Relaxed point defects in CsF (Pm-3m)

Each is one defect in a periodic cell, named by the atoms that it adds and removes. Nearby atoms may have rearranged, and its site needn't be the most stable one. Unless it was free, the lattice is the bulk crystal's, which may come from another functional.

One interstitial H atom (Cs27F27H, charge +1), loosely relaxed in r2SCAN:
55
Lattice="10.909 0 0 0 10.909 0 0 0 10.909" pbc="T T T"
Cs 3.161 3.87 0.021
Cs 6.778 3.875 0.021
Cs 10.434 3.966 0.008
Cs 4.154 7.445 0.148
Cs 7.786 7.442 0.159
Cs 0.539 7.451 0.223
F 1.387 1.783 1.561
F 5.967 8.999 1.737
F 9.599 9.036 1.737
F 2.346 9.069 1.733
H 0.28 1.76 1.752
F 5.977 1.743 1.899
F 1.544 5.353 1.946
F 5.143 5.419 1.889
F 8.816 5.41 1.914
F 10.064 1.749 1.973
Cs 4.275 10.583 3.381
Cs 7.863 10.58 3.369
Cs 0.606 10.435 3.521
Cs 4.373 3.335 3.701
Cs 7.996 3.285 3.684
Cs 3.138 6.931 3.776
Cs 6.76 6.901 3.765
Cs 10.368 6.908 3.802
Cs 0.724 3.461 3.986
F 2.5 1.62 5.167
F 6.115 1.734 5.296
F 9.771 1.682 5.3
F 6.061 9.257 5.343
F 2.453 9.212 5.427
F 9.638 9.186 5.429
F 8.634 5.426 5.613
F 4.973 5.47 5.611
F 1.368 5.596 5.748
Cs 4.375 0.079 6.935
Cs 8.002 0.105 6.939
Cs 0.763 0.071 6.973
Cs 3.09 3.697 7.345
Cs 6.704 3.742 7.337
Cs 10.315 3.691 7.405
Cs 3.22 7.322 7.492
Cs 10.485 7.335 7.518
Cs 6.849 7.372 7.455
F 8.792 9.155 9.029
F 1.372 2.013 9.123
F 5.032 5.458 9.08
F 8.663 5.478 9.069
F 1.584 9.172 9.087
F 5.198 9.185 9.055
F 4.948 2.044 9.174
F 8.618 2.046 9.239
F 1.436 5.455 9.155
Cs 10.408 0.058 10.44
Cs 3.148 0.129 10.534
Cs 6.769 0.133 10.541

One interstitial H atom (Cs27F27H, charge -1), relaxed in r2SCAN:
55
Lattice="10.909 0 0 0 10.909 0 0 0 10.909" pbc="T T T"
Cs 0.016 2.533 0.183
Cs 3.621 2.529 0.182
Cs 3.675 6.204 0.178
Cs 10.872 6.204 0.182
Cs 0.004 9.91 0.638
Cs 3.629 9.908 0.642
F 5.474 4.302 1.564
F 9.062 4.302 1.567
F 1.815 4.518 1.592
F 5.459 7.973 1.777
F 9.099 7.971 1.784
F 5.465 0.832 1.926
F 9.076 0.836 1.93
F 1.814 1.193 2.064
F 1.817 8.84 2.658
Cs 7.27 6.113 2.937
Cs 7.265 2.596 3.203
Cs 7.269 9.812 3.224
Cs 3.638 3.56 3.745
Cs 10.9 3.558 3.743
Cs 3.677 7.313 4.129
Cs 10.862 7.313 4.136
Cs 0.036 10.902 4.115
Cs 3.595 10.903 4.117
F 5.559 5.33 5.121
F 8.976 5.328 5.123
F 1.816 5.375 5.134
F 5.489 1.807 5.377
F 9.042 1.804 5.376
F 1.81 1.979 5.467
F 5.454 9.123 5.53
F 9.087 9.131 5.535
F 1.809 9.248 5.835
Cs 7.271 7.199 6.606
Cs 7.271 3.6 6.707
Cs 7.266 0.002 6.903
Cs 3.718 4.757 7.345
Cs 10.833 4.757 7.343
Cs 3.673 1.206 7.588
Cs 10.87 1.203 7.587
Cs 0.036 8.502 7.973
Cs 3.604 8.505 7.967
F 1.828 6.318 8.485
F 5.516 2.946 8.916
F 9.023 2.948 8.918
F 1.817 3.138 8.851
F 5.546 6.59 8.851
F 8.996 6.588 8.85
F 5.485 10.346 9.202
F 9.057 10.345 9.198
H 1.818 -0.001 9.423
Cs 7.271 4.777 10.251
F 1.819 8.146 10.446
Cs 7.27 8.43 10.383
Cs 7.27 1.227 10.548
